Relaxed structures: Pnma PtSi(100) on Pnma MoO3(100)

2 cells of PtSi(100) on 3 of MoO3(100), with [010] along [010]; the film is strained by +2.2% and −1.3% in the plane and −0.3% along its normal. The learned potential PET-MAD placed the film on the substrate, for up to three pairs of terminations. DFT then relaxed up to 6 Å on each side of the interface, with the rest of the substrate held and the rest of the film rigid, and the same atoms of each slab alone.

The strained slab of Pnma PtSi(100) alone (20 Pt and 20 Si atoms), relaxed in r2SCAN+rVV10:
40
Lattice="3.6869 0 0 0 11.7044 0 0 0 25.92" pbc="T T F"
Si 2.778 1.054 6.515
Si 2.778 6.906 6.515
Pt 0.937 2.317 7.32
Pt 0.938 8.169 7.321
Pt 2.781 4.665 7.467
Pt 2.781 10.517 7.467
Si 0.934 0.013 8.229
Si 0.934 5.865 8.229
Si 2.721 2.823 9.077
Si 2.721 8.676 9.078
Pt 0.846 1.483 10.149
Pt 0.846 7.335 10.149
Pt 2.666 5.096 10.264
Pt 2.667 10.948 10.264
Si 0.839 3.785 11.07
Si 0.84 9.637 11.07
Si 2.727 0.919 11.977
Si 2.727 6.771 11.977
Pt 0.884 2.235 12.926
Pt 0.884 8.088 12.926
Pt 2.73 4.473 12.987
Pt 2.73 10.325 12.987
Si 0.888 5.787 13.931
Si 0.888 11.639 13.931
Si 2.739 2.905 14.82
Si 2.739 8.757 14.82
Pt 0.896 1.599 15.675
Pt 0.896 7.452 15.675
Pt 2.733 5.208 15.762
Pt 2.733 11.06 15.762
Si 0.889 3.881 16.799
Si 0.889 9.733 16.799
Si 2.726 0.909 17.664
Si 2.726 6.761 17.664
Pt 0.88 2.135 18.482
Pt 0.88 7.987 18.482
Pt 2.727 4.482 18.583
Pt 2.727 10.334 18.583
Si 0.886 5.741 19.367
Si 0.886 11.593 19.367
